Relaxed structures from a DFT study of gaseous ZnMe(NMe2); name: (dimethylamido)(methyl)zinc

They can include metastable forms and fragments. An ion may have rearranged or come apart. Learned potentials proposed many of the starting structures.

The neutral form of ZnMe(NMe2) (3 C, 9 H, 1 N and 1 Zn atoms, singlet), relaxed in ωB97X-D3(BJ):
14
pbc="F F F"
Zn -0.949 -0.531 -0.041
C -2.629 -1.479 -0.111
H -2.727 -2.173 0.74
H -2.708 -2.075 -1.035
H -3.485 -0.786 -0.082
C 1.313 0.695 1.256
N 0.633 0.357 0.026
C 1.354 0.808 -1.143
H 2.325 0.241 1.312
H 1.448 1.792 1.371
H 0.75 0.342 2.135
H 0.82 0.539 -2.07
H 1.49 1.91 -1.151
H 2.367 0.359 -1.207

The anion of ZnMe(NMe2) (3 C, 9 H, 1 N and 1 Zn atoms, charge -1, doublet), relaxed in ωB97X-D3(BJ):
14
pbc="F F F"
Zn 0.773 -1.111 0.769
C -0.519 -2.665 0.564
H -0.683 -2.891 -0.509
H -0.159 -3.586 1.053
H -1.503 -2.408 1.003
C -0.77 0.895 -0.699
N 0.436 0.635 0.034
C 1.268 1.798 0.115
H -0.581 1.224 -1.752
H -1.399 -0.011 -0.752
H -1.397 1.702 -0.242
H 0.765 2.661 0.62
H 2.187 1.578 0.684
H 1.583 2.18 -0.889
